Relaxed crystal structures

Zr4Bi3 (I-43d), relaxed in r2SCAN:
{"group": "I-43d", "cell": {"a": 8.825}, "sites": [["Zr", "16c", 0.0801, 0.0801, 0.0801], ["Bi", "12a", 0.375, 0, 0.25]]}

Th3Bi4 (I-43d), relaxed in r2SCAN:
{"group": "I-43d", "cell": {"a": 9.663}, "sites": [["Th", "12a", 0.375, 0, 0.25], ["Bi", "16c", 0.0787, 0.0787, 0.0787]]}

Th3Pt3Bi4 (I-43d), relaxed in r2SCAN:
{"group": "I-43d", "cell": {"a": 10.099}, "sites": [["Th", "12a", 0.375, 0, 0.25], ["Pt", "12b", 0.875, 0, 0.25], ["Bi", "16c", 0.0876, 0.0876, 0.0876]]}

Hf3Ni3Bi4 (I-43d), relaxed in r2SCAN:
{"group": "I-43d", "cell": {"a": 9.269}, "sites": [["Hf", "12a", 0.375, 0, 0.25], ["Ni", "12b", 0.875, 0, 0.25], ["Bi", "16c", 0.0843, 0.0843, 0.0843]]}

Th3Pt3Bi4 (R3m), relaxed in r2SCAN:
{"group": "R3m", "cell": {"a": 9.645, "c": 11.514}, "sites": [["Th", "9b", 0.1605, 0.8395, 0.3333], ["Pt", "9b", 0.1586, 0.8414, 0.5837], ["Bi", "9b", 0.8275, 0.1725, 0.1764], ["Bi", "3a", 0, 0, 0.5042]]}

Th3Pt3Bi4 (I4mm), relaxed in r2SCAN:
{"group": "I4mm", "cell": {"a": 4.644, "c": 24.793}, "sites": [["Th", "2a", 0, 0, 0.9057], ["Th", "2a", 0, 0, 0.5739], ["Th", "2a", 0, 0, 0.1918], ["Pt", "4b", 0, 0.5, -0.0128], ["Pt", "2a", 0, 0, 0.6849], ["Bi", "2a", 0, 0, 0.0617], ["Bi", "2a", 0, 0, 0.4176], ["Bi", "4b", 0, 0.5, 0.2921]]}
